Tetragonal CsNa2OCl from first principles

This crystal was derived from RbK2OCl (P4/mbm; itself a constructed crystal) by replacing Rb by Cs, then replacing K by Na.

The geometry is from PBEsol (VASP, 520 eV cutoff) under symmetry constraints. Single-point runs followed with the hybrid HSE06 (VASP) and r2SCAN (GPAW). Values from the machine-learned potential MACE-MPA-0 follow a separate relaxation.

Computing times, on virtual CPUs of a shared Intel Xeon server
Method | k-points | One run
PBEsol (VASP) | 5×5×6 | not given
r2SCAN (GPAW) | 5×5×6 | 4.3 min on 8 CPUs
HSE06 (VASP) | 6×6×6 | not given
MACE-MPA-0 | n/a | under 1 s on 1 CPU
One run is the wall time to compute the 10-atom cell from scratch, at fixed geometry with those k-points, plus any analysis of its bands, orbitals and charges, which differs between methods. HSE06 (VASP) takes its exact exchange from every second k-point along each axis.

A machine-learned potential finds that this structure, once disturbed, distorts and gains at least 57 meV per atom.

Property | Method and value
Band gap (eV) | PBEsol gives 0.81, HSE06 gives 2.12, r2SCAN gives 1.27
Formation energy (eV/atom) | PBEsol gives −1.380, MACE-MPA-0 gives −1.432
Volume per atom (Å³) | PBEsol gives 25.34, MACE-MPA-0 gives 25.69
Bulk modulus (GPa) | MACE-MPA-0 gives 29
Harmonic-mean electron mass (m_e) | PBEsol gives 0.353

In PBEsol the gap is direct; the valence edge is mainly O p; the conduction edge is mainly Na s. GAM in the program VASP disagrees on the volume per atom, giving 27.56 Å³.

At 0 K, local-orbital LDA in the program SIESTA finds it unstable, with imaginary vibration at the zone centre (down to 103i cm⁻¹).

data_CsNa2OCl
_symmetry_space_group_name_H-M 'P4/mbm'
_symmetry_Int_Tables_number 127
_cell_length_a 6.561
_cell_length_b 6.561
_cell_length_c 5.886
_cell_angle_alpha 90
_cell_angle_beta 90
_cell_angle_gamma 90
loop_
_atom_site_label
_atom_site_fract_x
_atom_site_fract_y
_atom_site_fract_z
O1 0 0 0.5
Cl1 0 0.5 0
Na1 0.2516 0.2484 0.5
Cs1 0 0 0